Relaxed point defects in RuIr2 (Immm)

Each is one defect in a periodic cell, named by the atoms that it adds and removes. Nearby atoms may have rearranged, and its site needn't be the most stable one. Unless it was free, the lattice is the bulk crystal's, which may come from another functional.

One Ru vacancy (Ir32Ru15), relaxed in r2SCAN:
47
Lattice="5.4014 0 -7.6451 5.4014 0 7.6451 -5.4014 -8.1142 0" pbc="T T T"
Ir 1.342 -6.782 -5.746
Ru 1.355 -4.065 -5.726
Ru 4.047 -4.049 -5.726
Ir 4.06 -1.332 -5.746
Ir 0 -5.4 -3.83
Ir 2.701 -5.422 -3.823
Ir 2.701 -2.692 -3.823
Ir 5.401 -2.714 -3.83
Ru 2.701 0 -3.823
Ru 5.401 0 -3.849
Ir -1.349 -6.773 -1.913
Ir 1.349 -6.773 -1.913
Ir 4.06 -6.782 -1.899
Ru 4.047 -4.065 -1.919
Ru 1.355 -4.049 -1.919
Ir 1.342 -1.332 -1.899
Ir 4.052 -1.342 -1.913
Ir 6.751 -1.342 -1.913
Ir -2.713 -5.412 0
Ir 0 -5.377 0
Ir 2.713 -5.412 0
Ir 5.401 -5.411 0
Ir 0 -2.703 0
Ir 2.689 -2.702 0
Ir 5.401 -2.737 0
Ir 8.114 -2.702 0
Ru 2.69 0 0
Ru 5.401 0 0
Ru 8.113 0 0
Ir -1.349 -6.773 1.913
Ir 1.349 -6.773 1.913
Ir 4.06 -6.782 1.899
Ru 4.047 -4.065 1.919
Ru 1.355 -4.049 1.919
Ir 1.342 -1.332 1.899
Ir 4.052 -1.342 1.913
Ir 6.751 -1.342 1.913
Ir 0 -5.4 3.83
Ir 2.701 -5.422 3.823
Ir 2.701 -2.692 3.823
Ir 5.401 -2.714 3.83
Ru 2.701 0 3.823
Ru 5.401 0 3.849
Ir 1.342 -6.782 5.746
Ru 1.355 -4.065 5.726
Ru 4.047 -4.049 5.726
Ir 4.06 -1.332 5.746
